Crystal record: CuGePTe (R3m)

This crystal was derived from CuGePS (R3m; itself a constructed crystal) by replacing S by Te.

Method
Structure relaxed by r2SCAN in our DFT code. Relaxed separately: the hybrid HSE06 (our DFT code), PBEsol (our DFT code) and r2SCAN+SOC (our DFT code).

Computing times, on virtual CPUs of a shared AMD EPYC server
Method | k-points | One run
r2SCAN (our DFT code) | 11×11×11 | 82 s on 1 CPU
r2SCAN (GPAW) | 11×11×11 | not given
PBEsol (our DFT code) | 11×11×11 | 55 s on 1 CPU
r2SCAN+SOC (our DFT code) | 11×11×11 | 2.6 min on 1 CPU
HSEsol (our DFT code) | 10×10×10 | 56 s on 8 CPUs
HSE06 (our DFT code) | 10×10×10 | 59 s on 8 CPUs
One run is the wall time to compute the 4-atom cell from scratch, at fixed geometry with those k-points, plus any analysis of its bands, orbitals and charges, which differs between methods.

The formation energy's elemental references include orthorhombic P. The Fermi velocity is from interpolated bands, which at times puts it 10 to 20% too low. HSE06 tends to make a metal's bands too wide and its moments too large, so a GGA is often nearer to measurement. The density of states is a broadened average over interpolated bands, and can be 20% or more from the value at the Fermi level itself.

Properties
Property | r2SCAN | HSE06 | PBEsol | r2SCAN+SOC
Formation energy (eV/atom) | −0.032 | −0.041 | −0.001 | n/a
Volume per atom (Å³) | 23.11 | 23.11 | 22.77 | 23.12
Bulk modulus (GPa) | n/a | n/a | 68 | n/a
Density of states at E_F (states/eV per atom) | 0.29 | 0.21 | 0.33 | 0.28
Shear modulus (GPa) | n/a | n/a | 15 | n/a
Highest phonon at Γ (cm⁻¹) | 348 | 352 | 350 | n/a
Mean Fermi velocity (10⁵ m/s) | 4.4 | 4.3 | 4.5 | 4.0

It has no band gap in r2SCAN. It has none in HSEsol or HSE06 either.

Stability
At 0 K, r2SCAN finds no imaginary vibration at the zone centre.

Structure
data_CuGePTe
_symmetry_space_group_name_H-M 'R3m'
_symmetry_Int_Tables_number 160
_cell_length_a 4.014
_cell_length_b 4.014
_cell_length_c 19.878
_cell_angle_alpha 90
_cell_angle_beta 90
_cell_angle_gamma 120
loop_
_atom_site_label
_atom_site_fract_x
_atom_site_fract_y
_atom_site_fract_z
P1 0 0 0.8795
Te1 0 0 0.3709
Cu1 0 0 0.9903
Ge1 0 0 0.5022